Relaxed structures: NaNbO3/Ba0.5Ca0.5Sn0.75Ti0.25O3 on SrTiO3(001)

Each layer is strained to the substrate's lattice, and an alloy is one ordered cell. In a superlattice, the layers' middles were held while the interfaces relaxed.

A superlattice of the two layers (Ba5Ca6Na13Nb13O72Sn8Ti3), relaxed in r2SCAN:
120
Lattice="5.524 0 0 0 5.524 0 -0.036 0.0723 47.9554" pbc="T T T"
O 3.883 1.18 0.048
Sn -0.001 5.514 0.023
O 4.401 3.851 0.478
O 0.123 0.304 2.095
O 2.505 2.67 2.118
Ba 2.805 5.486 2.111
Ca 0.089 2.686 2.193
O 4.298 3.926 3.862
O 3.978 1.312 4.14
Ti 2.757 2.78 4.137
O 1.52 4.223 4.128
Sn 5.51 5.527 4.143
O 1.203 1.61 4.411
Ca 5.424 2.826 6.092
O 3.026 2.918 6.145
Ba 2.681 0.073 6.159
O 5.382 5.205 6.194
O 1.061 1.714 7.88
O 3.864 1.142 8.231
Sn 5.511 0.026 8.266
Sn 2.749 2.788 8.266
O 1.634 4.435 8.302
O 4.437 3.863 8.653
O 0.112 0.373 10.343
Ca 0.076 2.75 10.444
O 2.473 2.652 10.391
Ba 2.814 5.505 10.376
O 4.287 3.963 12.11
Sn 5.504 0.039 12.4
O 3.975 1.348 12.422
Ti 2.742 2.801 12.4
O 1.51 4.255 12.378
O 1.198 1.64 12.689
Ba 2.67 0.097 14.424
Ca 5.409 2.853 14.355
O 3.011 2.951 14.408
O 5.373 5.23 14.456
O 1.033 1.737 16.159
Sn 2.72 2.81 16.545
O 1.627 4.467 16.548
Sn 5.493 0.037 16.552
O 3.84 1.162 16.564
O 4.415 3.875 16.923
O 0.135 0.341 18.636
Ca 0.008 2.713 18.712
O 2.405 2.731 18.695
Ba 2.794 5.498 18.704
O 4.355 3.938 20.389
O 3.938 1.349 20.621
Sn -0.011 0.075 20.717
Ti 2.748 2.802 20.674
O 1.582 4.344 20.942
O 1.181 1.701 20.973
Ca -0.004 3.03 22.543
Na 2.715 0.246 22.61
O 3.11 2.81 22.704
O 5.124 5.399 22.73
O 1.062 1.688 24.289
O 1.565 4.406 24.374
Nb 5.46 0.18 24.644
Nb 2.771 2.939 24.591
O 3.844 1.173 24.882
O 4.372 3.924 24.902
O 0.333 0.178 26.573
Na 5.493 2.692 26.632
O 2.363 2.903 26.585
Na 2.733 5.438 26.627
O 3.893 1.264 28.27
O 4.325 4.033 28.257
Nb 2.698 2.712 28.511
Nb -0.015 5.479 28.541
O 1.117 1.698 28.797
O 1.568 4.464 28.783
Na 2.727 0.138 30.509
O 3.09 2.789 30.483
Na 5.481 2.896 30.513
O 5.117 5.541 30.479
O 1.16 1.636 32.154
O 1.53 4.398 32.154
Nb 5.488 0.072 32.434
Nb 2.726 2.834 32.434
O 3.922 1.27 32.713
O 4.292 4.032 32.713
O 0.353 0.144 34.374
Na 5.463 2.707 34.374
O 2.337 2.906 34.374
Na 2.751 5.469 34.374
O 3.922 1.27 36.035
O 4.292 4.032 36.035
Nb 5.488 0.072 36.314
Nb 2.726 2.834 36.314
O 1.16 1.636 36.593
O 1.53 4.398 36.593
Na 2.701 0.2 38.254
O 3.115 2.763 38.254
Na -0.011 2.962 38.254
O 5.099 5.525 38.254
O 1.128 1.642 39.889
O 1.549 4.394 39.948
Nb 5.47 0.198 40.199
Nb 2.76 2.943 40.184
O 3.871 1.212 40.446
O 4.318 3.98 40.483
O 0.318 0.225 42.129
Na 5.48 2.689 42.148
O 2.354 2.833 42.135
Na 2.734 5.487 42.169
O 4.344 4.019 43.75
O 3.911 1.28 43.915
Nb 2.679 2.731 44.057
Nb -0.019 5.46 44.084
O 1.622 4.486 44.213
O 1.143 1.701 44.396
O 3.044 2.978 46.038
O 5.201 5.393 45.989
Na 2.764 5.574 46.001
Na 5.432 2.851 46.061
O 1.122 1.755 47.841
Nb 2.737 2.833 47.942
O 1.637 4.459 47.909
